Relaxed crystal structures

LiNi2O4 (Fd-3m), relaxed in r2SCAN:
{"group": "Fd-3m", "origin": 2, "cell": {"a": 8.011}, "sites": [["Li", "8a", 0.125, 0.125, 0.125], ["Ni", "16d", 0.5, 0.5, 0.5], ["O", "32e", 0.2637, 0.2637, 0.2637]]}

La4Ni2O9 (P42/nnm), relaxed in r2SCAN:
{"group": "P4_2/nnm", "origin": 2, "cell": {"a": 5.496, "c": 12.59}, "sites": [["La", "8m", 0.0035, -0.0035, 0.3572], ["Ni", "4f", 0, 0, 0], ["O", "4d", 0.25, 0.25, 0], ["O", "4g", 0.75, 0.25, -0.0206], ["O", "8m", -0.0501, 0.0501, 0.1545], ["O", "2a", 0.25, 0.75, 0.25]]}

Ag3Ni2O6 (P63/mcm), relaxed in r2SCAN:
{"group": "P6_3/mcm", "cell": {"a": 4.93, "c": 12.152}, "sites": [["Ag", "6g", 0.3392, 0, 0.25], ["Ni", "4d", "1/3", "2/3", 0], ["O", "12k", 0.3655, 0, 0.0819]]}

Hg2Ni2O7 (Fd-3m), relaxed in r2SCAN:
{"group": "Fd-3m", "origin": 2, "cell": {"a": 9.794}, "sites": [["Hg", "16d", 0.5, 0.5, 0.5], ["Ni", "16c", 0, 0, 0], ["O", "48f", 0.3219, 0.125, 0.125], ["O", "8b", 0.375, 0.375, 0.375]]}

Bi2Ni2O7 (Fd-3m), relaxed in r2SCAN:
{"group": "Fd-3m", "origin": 2, "cell": {"a": 10.065}, "sites": [["Bi", "16d", 0.5, 0.5, 0.5], ["Ni", "16c", 0, 0, 0], ["O", "48f", 0.3223, 0.125, 0.125], ["O", "8b", 0.375, 0.375, 0.375]]}

NiRh2O6 (P42/mnm), relaxed in r2SCAN:
{"group": "P4_2/mnm", "cell": {"a": 4.423, "c": 9.118}, "sites": [["Ni", "2a", 0, 0, 0], ["Rh", "4e", 0, 0, 0.3327], ["O", "4f", 0.301, 0.301, 0], ["O", "8j", 0.3061, 0.3061, 0.3349]]}

NiRh3O8 (Fmmm), relaxed in r2SCAN:
{"group": "Fmmm", "cell": {"a": 12.593, "b": 12.552, "c": 12.189}, "sites": [["Ni", "8i", 0, 0, 0.1214], ["Ni", "8g", 0.2472, 0, 0], ["Rh", "8i", 0, 0, 0.3738], ["Rh", "16j", 0.25, 0.25, 0.1248], ["Rh", "8d", 0.25, 0, 0.25], ["Rh", "8h", 0, 0.2464, 0], ["Rh", "8c", 0, 0.25, 0.25], ["O", "8g", 0.0947, 0, 0], ["O", "8g", 0.4017, 0, 0], ["O", "16n", 0.0963, 0, 0.2462], ["O", "16o", 0.1526, 0.249, 0], ["O", "16l", 0.1529, 0.25, 0.25], ["O", "16m", 0, 0.1488, 0.1251], ["O", "16m", 0, 0.1535, 0.3755], ["O", "32p", 0.2503, 0.0962, 0.1231]]}

NiRh3O8 (Fmmm), relaxed in r2SCAN+U:
{"group": "Fmmm", "cell": {"a": 12.607, "b": 12.682, "c": 12.249}, "sites": [["Ni", "8i", 0, 0, 0.1213], ["Ni", "8g", 0.2464, 0, 0], ["Rh", "8i", 0, 0, 0.3739], ["Rh", "16j", 0.25, 0.25, 0.1255], ["Rh", "8d", 0.25, 0, 0.25], ["Rh", "8h", 0, 0.2506, 0], ["Rh", "8c", 0, 0.25, 0.25], ["O", "8g", 0.0961, 0, 0], ["O", "8g", 0.4028, 0, 0], ["O", "16n", 0.0975, 0, 0.2483], ["O", "16o", 0.1531, 0.2513, 0], ["O", "16l", 0.1532, 0.25, 0.25], ["O", "16m", 0, 0.1552, 0.1235], ["O", "16m", 0, 0.152, 0.3739], ["O", "32p", 0.2491, 0.0981, 0.1254]]}

NiRh3O8 (Pmmm), relaxed in r2SCAN:
{"group": "Pmmm", "cell": {"a": 6.305, "b": 12.527, "c": 3.051}, "sites": [["Ni", "1c", 0, 0, 0.5], ["Ni", "1b", 0.5, 0, 0], ["Rh", "2p", 0.5, 0.2437, 0.5], ["Rh", "1g", 0, 0.5, 0.5], ["Rh", "2m", 0, 0.2441, 0], ["Rh", "1f", 0.5, 0.5, 0], ["O", "2i", 0.1899, 0, 0], ["O", "4y", 0.3058, 0.2463, 0], ["O", "2k", 0.1945, 0.5, 0], ["O", "2n", 0, 0.1467, 0.5], ["O", "2n", 0, 0.3439, 0.5], ["O", "2p", 0.5, 0.0934, 0.5], ["O", "2p", 0.5, 0.4005, 0.5]]}

NiRh3O8 (Pmmm), relaxed in r2SCAN:
{"group": "Pmmm", "cell": {"a": 18.868, "b": 6.267, "c": 3.056}, "sites": [["Ni", "1c", 0, 0, 0.5], ["Ni", "2i", 0.1609, 0, 0], ["Rh", "2j", 0.3285, 0, 0.5], ["Rh", "2l", 0.1655, 0.5, 0.5], ["Rh", "1h", 0.5, 0.5, 0.5], ["Rh", "1b", 0.5, 0, 0], ["Rh", "1e", 0, 0.5, 0], ["Rh", "2k", 0.3322, 0.5, 0], ["O", "2i", 0.0624, 0, 0], ["O", "2i", 0.2625, 0, 0], ["O", "2i", 0.3955, 0, 0], ["O", "2k", 0.1014, 0.5, 0], ["O", "2k", 0.2303, 0.5, 0], ["O", "2k", 0.4346, 0.5, 0], ["O", "2n", 0, 0.3001, 0.5], ["O", "4z", 0.3318, 0.3057, 0.5], ["O", "4z", 0.1629, 0.1922, 0.5], ["O", "2p", 0.5, 0.1937, 0.5]]}

NiRh3O8 (Immm), relaxed in r2SCAN:
{"group": "Immm", "cell": {"a": 6.291, "b": 6.284, "c": 6.117}, "sites": [["Ni", "2a", 0, 0, 0], ["Rh", "2c", 0.5, 0.5, 0], ["Rh", "4j", 0.5, 0, 0.2516], ["O", "8m", 0.1936, 0, 0.248], ["O", "4g", 0, 0.3019, 0], ["O", "4h", 0, 0.3053, 0.5]]}

NiRh3O8 (P2), relaxed in r2SCAN:
{"group": "P2", "cell": {"a": 4.298, "b": 5.515, "c": 5.035, "beta": 89.69}, "sites": [["Ni", "1a", 0, 0.162, 0], ["Rh", "1b", 0, 0.8771, 0.5], ["Rh", "1c", 0.5, 0.6602, 0], ["Rh", "1d", 0.5, 0.3655, 0.5], ["O", "2e", 0.2529, 0.4038, 0.1739], ["O", "2e", 0.2429, 0.1247, 0.676], ["O", "2e", 0.7417, 0.6279, 0.3287], ["O", "2e", 0.7616, 0.9076, 0.8336]]}
